Relaxed surfaces of GeSc6CaK8S16 (P2/m)

Miller indices refer to the conventional cell with roughly a = 13.3 Å, b = 7.7 Å, c = 7.6 Å, beta = 107.0°. A slab's termination, or an adsorbate's site, needn't be the most stable one. Unless it was free, the lattice is the bulk crystal's, which may come from another functional.

A (20-1) slab (2 Ca, 2 Ge, 16 K, 32 S and 12 Sc atoms), relaxed in r2SCAN with the first 32 atoms held:
64
Lattice="7.7048 0 0 0 17.0138 0 0 0 24.7861" pbc="T T F"
S 0 0.054 10.486
S 3.852 0.053 10.657
S 0 8.564 10.705
K 1.931 2.532 10.908
K 5.773 2.532 10.908
Sc 1.94 6.816 10.897
Sc 5.765 6.816 10.897
S 3.852 8.528 10.902
K 1.926 11.039 10.908
K 5.778 11.039 10.908
S 3.852 13.55 10.914
Sc 1.94 15.262 10.918
Sc 5.765 15.262 10.918
S 0 13.514 11.11
S 3.852 5.011 11.158
S 0 5.01 11.329
S 1.82 15.439 13.457
S 5.885 15.439 13.457
S 1.833 6.755 13.563
S 5.872 6.755 13.563
K 3.852 0.805 13.651
K 0 0.862 13.72
Ge 0 5.064 13.746
Sc 3.852 5.064 13.746
Sc 0 13.571 13.746
Ca 3.852 13.571 13.746
K 0 9.267 13.772
K 3.852 9.324 13.841
S 1.833 3.374 13.929
S 5.872 3.374 13.929
S 1.82 11.704 14.035
S 5.885 11.704 14.035
K 0 4.314 7.498
S 1.792 1.613 7.742
S 5.913 1.613 7.742
K 3.852 12.66 7.7
S 1.806 10.298 7.791
S 5.899 10.298 7.791
K 0 12.767 7.752
K 3.852 4.388 7.966
Ca 3.852 8.554 8.123
Sc 3.852 0.009 8.228
Sc 0 8.653 8.247
S 1.814 15.387 8.162
S 5.891 15.387 8.162
Ge 0 0.111 8.257
S 1.807 6.642 8.362
S 5.898 6.642 8.362
S 0 5.111 16.171
Sc 1.947 3.252 16.386
Sc 5.757 3.252 16.386
S 3.852 5.04 16.425
S 0 13.587 16.381
Sc 1.93 11.754 16.472
Sc 5.775 11.754 16.472
S 3.852 1.607 16.669
S 3.852 13.511 16.658
K 1.929 15.978 16.831
K 5.775 15.978 16.831
S 0 1.718 16.913
K 1.923 7.632 16.908
K 5.782 7.632 16.908
S 3.852 10.082 16.863
S 0 10.145 17.008

A (111) slab (3 Ca, 3 Ge, 24 K, 48 S and 18 Sc atoms), relaxed in r2SCAN with the first 36 atoms held:
96
Lattice="10.8276 0 0 -2.7507 15.103 0 0 0 29.1988" pbc="T T F"
K 1.298 2.201 12.315
K 0.562 5.897 12.331
K -0.073 9.75 12.318
K -0.772 13.567 12.356
S 8.728 7.388 13.056
S 9.468 3.639 13.19
S 8.12 11.229 13.183
S 7.467 15.018 13.307
Sc 6.022 12.779 13.424
Sc 8.086 1.466 13.455
Sc 7.4 5.256 13.487
Sc 6.711 9.018 13.455
S 5.955 3.017 13.603
S 5.302 6.806 13.727
S 3.954 14.396 13.72
S 4.694 10.647 13.854
K 4.047 0.731 14.596
K 3.366 4.468 14.554
K 2.668 8.285 14.593
K 2.033 12.139 14.58
S 1.292 2.027 15.48
S 0.793 5.84 15.457
S 0.119 9.943 15.471
S -0.752 13.623 15.472
Ge 0 0 15.731
Sc 10.121 3.801 15.746
Ca -1.375 7.551 15.731
Sc -2.045 11.302 15.715
S 8.829 1.48 15.989
S 7.958 5.16 15.99
S 7.284 9.263 16.004
S 6.784 13.076 15.981
K 6.044 2.964 16.881
K 5.409 6.818 16.868
K 4.711 10.635 16.907
K 4.03 14.372 16.865
K 6.923 1.197 7.685
K 5.448 8.847 7.686
S 3.009 10.309 8.472
S 3.874 6.551 8.686
S 2.489 14.114 8.683
S 4.707 2.819 8.854
S 1.295 2.202 9.093
Sc 3.271 0.574 9.235
Sc 2.591 4.414 9.2
S 0.55 5.902 9.158
Sc 1.823 8.152 9.213
S -0.227 9.721 9.229
Sc 1.151 11.902 9.191
S -0.847 13.56 9.201
K 8.7 7.321 9.9
K 9.398 3.685 9.968
K 7.99 11.24 10.001
K 7.391 15.049 9.978
S 6.159 8.779 10.82
S 7.355 1.443 10.858
S 6.66 4.966 10.922
S 5.473 12.892 10.913
Ge 5.408 2.959 11.146
Ca 4.01 10.505 11.121
Sc 4.682 6.736 11.168
Sc 3.338 14.224 11.159
S 4.064 0.854 11.574
S 3.378 4.418 11.552
S 2.538 8.139 11.57
S 1.818 12.178 11.556
S 4.068 0.699 17.638
S 3.38 4.462 17.582
S 2.757 8.296 17.628
S 2.105 12.062 17.706
Sc 1.364 6.076 18.026
Sc 0.628 9.815 17.966
S 0.538 0.112 18.076
Sc 2.01 2.359 18.052
Sc -0.13 13.676 18.095
S -1.391 11.414 18.343
S -0.072 3.895 18.353
S -0.617 7.701 18.455
K 7.58 9.116 19.12
K 8.901 1.5 19.227
K 8.118 5.351 19.192
K 6.872 12.973 19.259
Ge 3.078 11.903 19.762
S 4.919 10.622 19.91
Sc 4.574 0.798 20.048
S 5.612 7.013 20.038
Sc 3.53 8.307 19.974
S 6.27 2.671 20.1
Ca 4.24 4.596 20.183
S 3.778 13.962 20.258
S 2.632 2.341 20.51
S 2.081 6.395 20.545
S 0.269 13.968 20.473
S 1.726 10.258 20.555
K 0.463 4.106 21.487
K -0.784 11.486 21.536

A (110) slab (2 Ca, 2 Ge, 16 K, 32 S and 12 Sc atoms), relaxed in r2SCAN with the first 21 atoms held:
64
Lattice="7.6074 0 0 -3.7189 14.8508 0 0 0 28.7642" pbc="T T F"
Ge 0 0 12.72
Sc 0.96 3.745 12.717
Ca 1.944 7.425 12.72
Sc 2.929 11.106 12.724
S 2.049 13.51 13.534
S 6.619 2.134 13.569
S 0.917 9.836 13.635
S -0.183 5.827 13.69
K -0.902 12.185 14.338
K 3.804 1.002 14.371
K 4.701 4.662 14.397
K -1.859 8.425 14.367
S -2.73 14.619 15.005
S 1.967 3.437 15.14
S 3.949 10.888 15.125
S 2.972 7.124 15.281
Sc 0 1.999 16.014
Sc 0.96 5.729 15.987
Sc 1.944 9.424 16.014
Sc 2.929 13.119 16.04
S 0.917 11.724 16.746
K -0.262 11.982 7.489
K 5.513 4.518 7.569
S 2.864 3.207 8.512
S 4.792 10.71 8.498
S -1.948 14.379 8.489
S 3.941 6.887 8.571
Sc 1.205 1.704 9.614
Sc 2.178 5.415 9.606
Sc 3.16 9.066 9.576
Sc 4.065 12.802 9.637
S 1.021 7.674 10.049
S -0.008 3.95 10.227
S 1.942 11.412 10.217
S 6.717 0.255 10.514
K 4.837 2.648 10.92
K 5.882 6.472 10.945
K -0.761 10.072 10.851
K 0.157 13.878 10.889
S 3.047 4.993 11.886
S 4.111 8.998 11.86
S 1.972 1.388 11.969
S -2.655 12.691 11.953
S 5.57 0.613 16.798
S -0.123 7.986 16.816
S 6.501 4.329 16.93
K 3.767 3.035 17.788
K 4.585 6.696 17.806
K -1.935 10.484 17.797
K -0.815 14.038 17.848
S 1.146 1.592 18.207
S 3.953 12.977 18.363
S 2.883 9.078 18.57
S 1.671 5.312 18.665
Sc 6.656 0.362 19.003
Ge -0.425 4.478 19.113
Sc 0.713 7.89 19.138
Ca 1.724 11.604 19.368
S 6.295 2.763 20.203
S -1.114 6.309 20.164
S -0.168 9.787 20.341
S 1.167 14.188 20.341
K 3.004 1.622 20.983
K 4.77 8.672 21.195
